Relaxed surfaces of NiNb3F18 (R32)

Miller indices refer to the conventional cell with roughly a = 8.5 Å, c = 13.2 Å. A slab's termination, or an adsorbate's site, needn't be the most stable one. Unless it was free, the lattice is the bulk crystal's, which may come from another functional.

A (01-12) slab (54 F, 9 Nb and 3 Ni atoms, net moment 9 μB), relaxed in r2SCAN+rVV10 with the first 36 atoms held:
66
Lattice="6.6918 0 0 0 8.4674 0 0 0 32.0151" pbc="T T F"
F 5.099 2.856 12.295
F 5.208 5.525 12.397
F 5.202 0.266 12.451
Nb 3.691 1.328 12.571
F 2.292 5.458 12.795
F 2.499 8.445 12.926
F 2.628 2.744 13.109
F 0.059 6.977 13.899
F 0.189 4.212 14.082
F 0.396 1.224 14.213
Nb 5.688 5.561 14.437
F 4.171 1.291 14.61
F 4.177 4.499 14.557
F 4.281 7.09 14.713
F 2.13 0.087 15.775
F 2.034 2.798 15.807
F 2.006 5.692 15.781
Ni 4.022 0 16.008
Nb 0.676 1.578 16.008
F 5.914 0.087 16.24
F 6.011 2.798 16.209
F 6.039 5.692 16.235
F 3.764 7.09 17.302
F 3.873 1.291 17.405
F 3.867 4.499 17.458
Nb 2.357 5.561 17.578
F 0.957 1.224 17.802
F 1.164 4.212 17.933
F 1.294 6.977 18.116
F 5.416 2.744 18.906
F 5.546 8.445 19.09
F 5.753 5.458 19.22
Nb 4.353 1.328 19.445
F 2.843 0.266 19.564
F 2.837 5.525 19.618
F 2.946 2.856 19.72
F 6.456 1.791 7.479
F 1.616 0.07 8.851
F 1.591 2.902 8.976
Nb 0.434 1.443 9.173
F 1.768 5.583 9.248
F 5.595 0.43 9.537
F 5.671 3.165 9.589
F 3.593 4.529 10.691
F 3.361 1.501 10.776
F 3.453 7.151 10.804
F 0.62 1.685 11.034
Ni 5.384 4.186 11.029
Nb 2.065 5.968 11.024
F 0.512 4.56 11.208
F 0.745 7.222 11.193
F 0.84 4.56 20.807
F 0.608 7.222 20.822
F 0.733 1.685 20.981
Ni 2.661 4.186 20.986
Nb 5.979 5.968 20.991
F 4.684 1.501 21.239
F 4.592 7.151 21.211
F 4.451 4.529 21.324
F 2.374 3.165 22.426
F 2.45 0.43 22.478
Nb 0.919 1.443 22.842
F 6.277 5.583 22.767
F 6.453 2.902 23.039
F 6.428 0.07 23.164
F 1.589 1.791 24.536

A (02-21) slab (54 F, 9 Nb and 3 Ni atoms, net moment 8.9 μB), relaxed in r2SCAN+rVV10 with the first 29 atoms held:
66
Lattice="8.4674 0 0 -4.2337 9.4604 0 0 0 27.7414" pbc="T T F"
Nb -2.656 6.622 11.596
F -1.436 5.364 12.144
F 1.458 5.373 12.107
F 0.266 2.883 12.219
F 4.32 5.265 12.169
F 5.525 2.917 12.261
F 2.856 2.878 12.406
Nb 1.328 1.538 12.917
F 2.744 0.351 13.022
F -0.022 0.338 13.247
F -3.009 7.333 13.267
Ni 4.234 3.783 13.367
F 5.458 0.233 13.467
F -0.022 7.227 13.488
F 2.744 7.214 13.712
Nb 1.328 6.027 13.818
F 2.856 4.688 14.329
F 5.525 4.649 14.474
F 0.266 4.682 14.516
F 1.458 2.192 14.627
F 7.031 2.202 14.59
F 4.32 2.3 14.566
Nb 5.812 0.944 15.138
F -2.776 9.156 15.649
F 0.087 9.048 15.711
F 2.798 9.146 15.686
F 1.291 6.7 15.803
F 4.499 6.666 15.761
F -1.378 6.661 15.948
F 1.951 7.199 7.176
F 5.564 1.997 8.529
F 0.454 8.966 8.514
Nb 1.472 7.464 8.925
F 3.249 8.812 8.894
F 0.026 6.371 9.189
F 2.689 6.214 9.558
F 3.858 3.71 9.933
F 5.385 6.116 9.861
F 6.666 3.818 10.08
Nb 5.272 2.598 10.236
F 1.726 8.349 10.702
Ni 3.502 9.29 10.652
F 4.289 1.118 10.771
F 6.897 1.406 10.809
F 0.955 0.692 10.977
F -1.501 7.927 11.018
F 4.096 7.718 11.284
F -1.648 4.21 16.55
F 4.251 3.848 16.705
Nb 5.339 5.316 16.679
F 5.476 1.55 16.848
Ni -0.136 7.592 16.834
F -0.068 1.639 17.017
F 2.745 1.579 16.961
Nb 1.303 0.464 17.394
F 1.35 4.552 17.44
F 3.598 5.817 17.925
F 4.511 8.448 17.927
F -1.331 8.559 17.858
F 0.823 6.976 18.241
F -2.425 5.931 18.263
Nb 1.997 5.28 19.022
F 1.52 0.96 19.18
F 2.989 3.903 19.696
F 0.477 4.871 19.971
F 2.492 6.696 20.102

A (11-23) slab (72 F, 12 Nb and 4 Ni atoms, net moment 12 μB), relaxed in r2SCAN+rVV10 with the first 36 atoms held:
88
Lattice="6.6918 0 0 -1.3347 13.6525 0 0 0 27.7279" pbc="T T F"
F 3.369 0.427 11.581
F 0.654 0.574 11.955
F 4.281 9.794 12.095
Nb 3.691 3.648 12.216
F 2.628 5.162 12.197
Nb 0.676 13.019 12.216
Nb 5.688 8.271 12.399
F 5.202 2.616 12.494
F 2.13 11.546 12.547
F 0.189 6.885 12.564
Ni 4.022 11.55 12.794
F 4.177 7.327 12.9
F 2.499 2.522 13.041
F -0.777 11.716 12.978
F 2.006 8.885 13.601
F 3.873 13.264 13.621
F 0.396 4.154 13.782
F -0.653 9.051 14.024
F 0.957 13.348 14.015
F 4.171 4.362 14.127
F 0.059 1.513 14.485
F 3.764 10.744 14.504
F 2.034 6.202 14.687
F 6.011 6.35 15.061
F 4.281 1.917 15.201
Nb 0.676 5.141 15.321
Nb 2.357 9.423 15.321
F 1.294 10.938 15.303
Nb 5.688 0.394 15.505
F 3.867 8.391 15.599
F 2.13 3.669 15.652
F -1.146 12.66 15.67
Ni 4.022 3.673 15.9
F 2.843 13.102 16.006
F 5.914 3.839 16.084
F 1.164 8.298 16.146
F 1.907 6.364 7.344
F 3.538 11.197 7.271
F 6.48 2.098 7.41
F 3.538 8.47 8.095
F 1.534 3.81 8.341
F 0.878 8.739 8.407
F 5.17 12.957 8.693
Nb 2.152 7.491 8.773
F 5.646 4.161 8.857
F 3.778 6.05 9.036
Nb 3.848 11.673 9.015
Nb 0.422 2.497 9.108
F 2.523 12.977 9.142
F 1.691 1.208 9.386
F 0.452 6.317 9.419
F 5.187 10.401 9.397
Ni 5.436 5.719 9.76
F 2.654 10.418 9.813
F 5.614 1.71 9.89
F 3.39 3.197 10.469
F 2.356 7.539 10.598
F 5.225 7.492 10.564
F 0.645 3.492 10.718
F 0.391 12.001 10.702
F 4.192 12.246 11.079
F 5.099 5.02 11.441
F 0.106 9.36 11.394
F 2.106 1.079 16.901
F 3.93 5.424 16.851
F 6.043 1.155 17.139
F 0.924 5.498 17.129
F 2.903 10.215 17.192
F -0.751 9.87 17.46
F 3.777 2.983 17.598
F 5.392 7.276 17.92
F 0.82 12.084 18.017
F 4.782 12.296 18.345
F 1.171 3.019 18.397
F 2.917 7.654 18.475
Nb 2.409 1.643 18.659
Nb 4.353 5.972 18.741
F 3.897 0.499 18.756
Ni 2.839 9.41 18.842
Nb -0.557 11.153 18.753
F 5.534 4.623 19.022
F 2.724 5.257 19.215
F 1.107 9.795 19.282
F 1.267 0.467 19.549
F 4.443 9.956 19.518
F 3.126 2.596 20.102
F 4.588 6.791 20.388
F -0.399 11.334 20.574

A (20-25) slab (90 F, 15 Nb and 5 Ni atoms, net moment 15 μB), relaxed in r2SCAN+rVV10 with the first 48 atoms held:
110
Lattice="8.4674 0 0 -4.2337 15.2608 0 0 0 27.9203" pbc="T T F"
Nb -1.328 11.651 11.653
F 4.147 13.465 11.747
F -1.291 9.559 11.766
F 3.968 9.61 11.781
F 1.378 9.439 11.856
F 5.724 5.111 12.235
F 0.022 4.907 12.331
F 3.009 1.11 12.432
Nb 2.656 2.926 12.471
F 3.009 4.742 12.511
F 0.022 0.945 12.612
F 5.724 0.742 12.707
F -2.856 11.675 13.086
F -0.087 7.648 13.195
F -0.266 11.503 13.161
F 2.943 11.555 13.176
F 2.776 7.631 13.318
F 5.67 7.662 13.295
Nb 2.906 9.462 13.29
Ni 4.234 12.904 13.569
Nb 7.14 1.085 13.848
F 1.436 2.885 13.843
F 7.009 2.916 13.82
F 4.147 2.899 13.943
F -0.266 14.304 13.977
F 2.943 14.253 13.962
F -2.856 14.133 14.052
F 1.49 9.805 14.431
F 4.256 9.601 14.526
F -1.224 5.804 14.627
Nb -1.578 7.62 14.667
F -1.224 9.436 14.706
F 4.256 5.639 14.808
F 1.49 5.436 14.903
F 5.611 1.108 15.282
F 8.202 0.936 15.357
F 2.943 0.988 15.372
F 4.147 12.342 15.391
F -1.458 12.325 15.514
F 1.436 12.356 15.491
Nb -1.328 14.156 15.485
Ni 4.234 2.337 15.765
Nb 2.906 5.779 16.044
F 2.776 7.61 16.016
F 5.67 7.579 16.039
F -0.087 7.593 16.139
F -0.266 3.738 16.173
F 2.943 3.686 16.157
F 2.913 1.521 6.185
F 5.559 0.896 6.508
F 4.39 3.349 7.403
Nb 4.097 1.24 7.55
F 1.511 6.62 8.084
F 4.273 6.98 8.061
F -0.676 14.867 8.126
F 1.87 13.834 8.519
F 2.876 2.156 8.849
F 5.301 1.83 8.999
Nb 2.877 7.07 9.249
F 2.71 8.886 9.151
F 4.616 13.631 9.195
Ni 4.236 3.571 9.28
F 2.992 4.957 9.338
F 5.65 4.758 9.625
F -0.274 5.003 9.562
F 2.916 11.729 9.954
Nb 2.935 13.605 10.032
F 7.273 0.207 10.28
F -0.035 11.372 10.366
F -2.734 11.216 10.527
F 1.29 7.147 10.613
F 3.869 6.891 10.799
F -1.271 6.915 10.948
F 4.176 3.011 11.037
F 7.05 2.984 11.045
F 1.476 2.987 11.057
Nb -1.317 4.811 11.087
F 1.562 13.513 11.318
Ni -0.004 8.258 11.443
F -1.423 13.464 11.481
F 5.68 3.543 16.256
F -2.771 14.491 16.592
F 2.85 10.43 16.698
F -0.017 14.289 16.761
Nb 2.674 12.295 16.927
F 2.787 14.16 16.897
F 4.217 1.816 17.535
F 4.005 5.668 17.529
F 1.434 5.858 17.504
F -1.26 5.655 17.644
Nb 7.163 3.433 17.677
F 7.064 1.628 17.813
F 1.553 1.794 17.789
Ni -0.047 6.969 17.879
F 4.205 12.236 18.017
F 0.938 8.805 18.159
F 1.433 12.107 18.289
F -1.452 8.334 18.385
F 5.786 3.935 18.797
F -0.007 3.734 18.947
F 2.913 3.632 19.032
F -1.295 15.172 18.989
Nb 2.797 1.765 19.214
F -0.916 10.898 19.195
F 0.201 7.166 19.717
Nb -0.241 9.28 19.661
F 4.416 1.765 20.148
F 1.625 1.743 20.626
F 1.253 9.703 20.626
F -1.31 8.846 21.078

A (20-25) slab (90 F, 15 Nb and 5 Ni atoms, net moment 15 μB), relaxed in r2SCAN+rVV10 with the first 48 atoms held:
110
Lattice="8.4674 0 0 -4.2337 15.2608 0 0 0 27.9203" pbc="T T F"
Nb -1.328 11.651 11.653
F 4.147 13.465 11.747
F -1.291 9.559 11.766
F 3.968 9.61 11.781
F 1.378 9.439 11.856
F 5.724 5.111 12.235
F 0.022 4.907 12.331
F 3.009 1.11 12.432
Nb 2.656 2.926 12.471
F 3.009 4.742 12.511
F 0.022 0.945 12.612
F 5.724 0.742 12.707
F -2.856 11.675 13.086
F -0.087 7.648 13.195
F -0.266 11.503 13.161
F 2.943 11.555 13.176
F 2.776 7.631 13.318
F 5.67 7.662 13.295
Nb 2.906 9.462 13.29
Ni 4.234 12.904 13.569
Nb 7.14 1.085 13.848
F 1.436 2.885 13.843
F 7.009 2.916 13.82
F 4.147 2.899 13.943
F -0.266 14.304 13.977
F 2.943 14.253 13.962
F -2.856 14.133 14.052
F 1.49 9.805 14.431
F 4.256 9.601 14.526
F -1.224 5.804 14.627
Nb -1.578 7.62 14.667
F -1.224 9.436 14.706
F 4.256 5.639 14.808
F 1.49 5.436 14.903
F 5.611 1.108 15.282
F 8.202 0.936 15.357
F 2.943 0.988 15.372
F 4.147 12.342 15.391
F -1.458 12.325 15.514
F 1.436 12.356 15.491
Nb -1.328 14.156 15.485
Ni 4.234 2.337 15.765
Nb 2.906 5.779 16.044
F 2.776 7.61 16.016
F 5.67 7.579 16.039
F -0.087 7.593 16.139
F -0.266 3.738 16.173
F 2.943 3.686 16.157
F 2.913 1.73 6.029
F 5.582 1.107 6.364
Nb 4.099 1.424 7.389
F 4.359 3.501 7.365
F -0.634 15.01 7.887
F 1.497 6.644 8.09
F 4.261 6.979 8.054
F 1.773 13.712 8.577
F 2.875 2.209 8.768
F 5.303 1.913 8.89
F 2.697 8.894 9.153
F 4.516 13.57 9.157
Ni 4.229 3.599 9.282
Nb 2.874 7.076 9.252
F 2.971 4.986 9.38
F 5.647 4.782 9.636
F -0.271 4.998 9.561
F 2.896 11.678 10.098
Nb 2.872 13.557 10.064
F 7.222 0.16 10.296
F -0.043 11.375 10.357
F -2.744 11.224 10.536
F 1.295 7.141 10.629
F 3.883 6.934 10.798
F -1.27 6.915 10.945
F 4.165 3.002 11.033
F 7.043 2.984 11.041
F 1.472 2.978 11.06
Nb -1.318 4.812 11.085
Ni -0.003 8.255 11.44
F 1.521 13.492 11.38
F -1.424 13.464 11.486
F 5.679 3.542 16.256
F -2.774 14.491 16.589
F 2.868 10.431 16.693
F -0.019 14.289 16.763
Nb 2.669 12.289 16.928
F 2.791 14.155 16.874
F 4.215 1.815 17.535
F 4.003 5.666 17.53
F 1.433 5.859 17.505
F -1.26 5.655 17.646
Nb 7.163 3.435 17.677
F 7.064 1.629 17.811
F 1.553 1.793 17.787
Ni -0.046 6.97 17.877
F 4.193 12.254 18.028
F 0.934 8.815 18.156
F 1.423 12.099 18.285
F -1.454 8.335 18.383
F 5.785 3.933 18.797
F -0.007 3.732 18.948
F 2.912 3.631 19.033
F -1.298 15.17 18.988
Nb 2.795 1.763 19.214
F -0.928 10.901 19.192
F 0.204 7.172 19.714
Nb -0.246 9.286 19.657
F 4.415 1.761 20.148
F 1.622 1.74 20.625
F 1.247 9.715 20.622
F -1.312 8.847 21.074

A (10-14) slab (72 F, 12 Nb and 4 Ni atoms, net moment 12 μB), relaxed in r2SCAN+rVV10 with the first 42 atoms held:
88
Lattice="8.4674 0 0 0 10.7924 0 0 0 28.9349" pbc="T T F"
F 1.436 0.728 11.581
F 7.009 0.693 11.597
Nb 7.14 2.492 11.941
F 3.968 4.516 12.231
F 1.378 4.699 12.193
F 7.176 4.563 12.256
F 3.009 9.431 12.507
F 0.022 9.232 12.65
F 5.724 9.014 12.702
Nb 2.656 0.408 12.915
Ni 0 5.804 12.915
F 5.724 2.595 13.128
F 0.022 2.376 13.18
F 3.009 2.178 13.323
F 1.378 6.909 13.638
F 7.176 7.045 13.574
F 3.968 7.093 13.6
Nb 7.14 9.117 13.889
F 1.436 0.089 14.25
F 7.009 0.123 14.233
F 4.147 0.082 14.351
F 8.381 4.884 14.584
F 2.776 4.842 14.701
F 5.67 4.877 14.685
Nb 2.906 6.641 15.046
F 8.202 8.665 15.335
F 5.611 8.848 15.297
F 2.943 8.712 15.361
F 7.243 2.787 15.612
F 1.49 2.37 15.807
F 4.256 2.589 15.755
Nb 6.889 4.557 16.02
Ni 4.234 9.954 16.02
F 1.49 6.744 16.233
F 4.256 6.526 16.285
F 7.243 6.327 16.428
F 5.611 0.266 16.742
F 2.943 0.402 16.679
F 8.202 0.449 16.704
Nb 2.906 2.474 16.994
F 2.776 4.272 17.338
F 5.67 4.238 17.354
F 2.853 0.255 6.539
F 5.472 10.317 6.701
Nb 4.026 10.456 7.811
F 3.461 8.745 8.041
F 4.389 1.775 8.085
F 6.028 7.687 8.245
F 0.339 7.36 8.781
F 2.825 0.356 9.248
F 7.162 5.342 9.276
F 5.24 10.722 9.327
F 4.202 5.111 9.523
F 1.527 4.826 9.623
Nb 7.149 7.181 9.638
Ni 4.206 1.669 9.941
F 7.32 8.936 10.275
F 2.976 2.922 10.407
F 5.653 2.72 10.489
F 8.2 2.925 10.488
Nb 2.904 5.083 10.823
F 5.841 6.851 10.951
F 2.798 6.879 11.076
F 0 6.696 11.285
F 4.183 0.736 11.534
F 8.417 4.229 17.401
F 4.234 9.062 17.65
F 7.032 8.879 17.859
F 1.608 8.907 17.984
Nb 7.138 10.675 18.112
F 3.966 2.04 18.447
F 1.42 2.246 18.446
F 7.21 2.043 18.528
F 3.086 6.821 18.66
Ni 8.44 3.296 18.994
F 5.761 0.14 19.312
Nb 2.915 8.577 19.297
F 8.435 10.647 19.412
F 1.007 5.035 19.608
F 7.059 4.61 19.687
F 2.929 10.416 19.659
F 4.572 8.398 20.154
F 1.794 8.071 20.69
F 0.155 3.19 20.849
F 7.695 7.012 20.894
Nb 8.259 5.302 21.124
F 1.238 5.441 22.234
F 7.086 4.71 22.396

A (10-14) slab (108 F, 18 Nb and 6 Ni atoms, net moment 18 μB), relaxed in r2SCAN+rVV10 with the first 44 atoms held:
132
Lattice="8.4674 0 0 0 10.7924 0 0 0 35.1446" pbc="T T F"
F 8.381 4.884 14.584
F 2.776 4.842 14.701
F 5.67 4.877 14.685
Nb 2.906 6.641 15.046
F 8.202 8.665 15.335
F 5.611 8.848 15.297
F 2.943 8.712 15.361
F 7.243 2.787 15.612
F 1.49 2.37 15.807
F 4.256 2.589 15.755
Nb 6.889 4.557 16.02
Ni 4.234 9.954 16.02
F 1.49 6.744 16.233
F 4.256 6.526 16.285
F 7.243 6.327 16.428
F 5.611 0.266 16.742
F 2.943 0.402 16.679
F 8.202 0.449 16.704
Nb 2.906 2.474 16.994
F 2.776 4.272 17.338
F 5.67 4.238 17.354
F 8.381 4.231 17.456
F 4.147 9.033 17.689
F 1.436 9.026 17.79
F 7.009 8.991 17.806
Nb 7.14 10.79 18.151
F 3.968 2.022 18.44
F 1.378 2.205 18.402
F 7.176 2.069 18.466
F 3.009 6.937 18.717
F 5.724 6.52 18.911
F 0.022 6.738 18.859
Ni 0 3.31 19.125
Nb 2.656 8.706 19.125
F 5.724 0.101 19.338
F 0.022 10.675 19.39
F 3.009 10.476 19.533
F 1.378 4.415 19.847
F 3.968 4.598 19.809
F 7.176 4.551 19.784
Nb 7.14 6.623 20.098
F 7.009 8.422 20.443
F 1.436 8.387 20.459
F 4.147 8.38 20.56
F 2.782 0.202 6.609
F 5.396 10.224 6.774
Nb 3.955 10.41 7.886
F 4.4 1.694 8.128
F 5.948 7.651 8.233
F 3.367 8.709 8.151
F 0.258 7.329 8.739
F 2.775 0.36 9.31
F 4.176 5.205 9.33
F 7.138 5.31 9.349
F 5.17 10.63 9.413
F 1.531 4.828 9.515
Nb 7.08 7.161 9.614
Ni 4.204 1.632 9.999
F 3.022 2.967 10.33
F 7.316 8.885 10.301
F 5.726 2.641 10.447
F 8.27 2.945 10.475
Nb 2.924 5.145 10.681
F 2.782 6.944 10.933
F 5.788 6.855 10.949
F 8.433 6.663 11.279
F 1.417 0.696 11.607
F 7.108 0.662 11.56
F 4.139 0.762 11.609
Nb 7.209 2.462 11.908
F 4.093 4.596 12.005
F 1.517 4.783 12.122
F 7.245 4.516 12.289
F 2.975 9.452 12.486
F 5.693 9.067 12.715
F 0.064 9.219 12.671
Ni 0.013 5.808 12.894
Nb 2.571 0.385 13.005
F 5.745 2.571 13.037
F 0.061 2.342 13.185
F 2.935 2.175 13.312
F 3.924 7.095 13.569
F 7.142 7.063 13.562
F 1.354 6.893 13.664
Nb 7.141 9.079 13.868
F 7.02 0.095 14.218
F 1.383 0.057 14.353
F 4.111 0.098 14.354
F 5.617 2.414 20.792
F 8.345 2.374 20.79
F 2.786 2.377 20.927
Nb 2.907 4.185 21.277
F 5.588 6.371 21.48
F 2.908 6.201 21.583
F 8.158 6.169 21.576
F 7.169 0.297 21.832
F 4.295 0.129 21.96
Nb 6.805 2.087 22.14
F 1.512 10.692 22.108
Ni 4.247 7.456 22.25
F 1.459 4.197 22.43
F 4.298 4.045 22.474
F 7.208 3.812 22.658
F 3.011 8.748 22.856
F 5.751 8.481 23.023
F 8.327 8.668 23.139
Nb 2.976 0.009 23.237
F 8.373 1.71 23.535
F 5.651 1.776 23.537
F 2.874 1.81 23.584
F 4.199 6.601 23.866
F 7.015 6.319 24.212
F 1.554 6.409 24.196
Nb 7.158 8.119 24.464
F 4.036 10.319 24.669
F 1.493 10.623 24.698
F 3.082 4.378 24.844
F 7.256 10.296 24.815
Ni 8.438 0.839 25.146
Nb 2.846 6.103 25.53
F 5.764 8.436 25.63
F 0.936 2.634 25.731
F 7.009 2.111 25.835
F 2.904 7.954 25.795
F 8.41 8.059 25.815
F 4.491 5.934 26.406
F 1.715 5.613 26.912
F 0.166 0.777 27.017
F 7.6 4.555 26.994
Nb 8.189 2.854 27.258
F 1.162 3.04 28.371
F 7.015 2.269 28.536
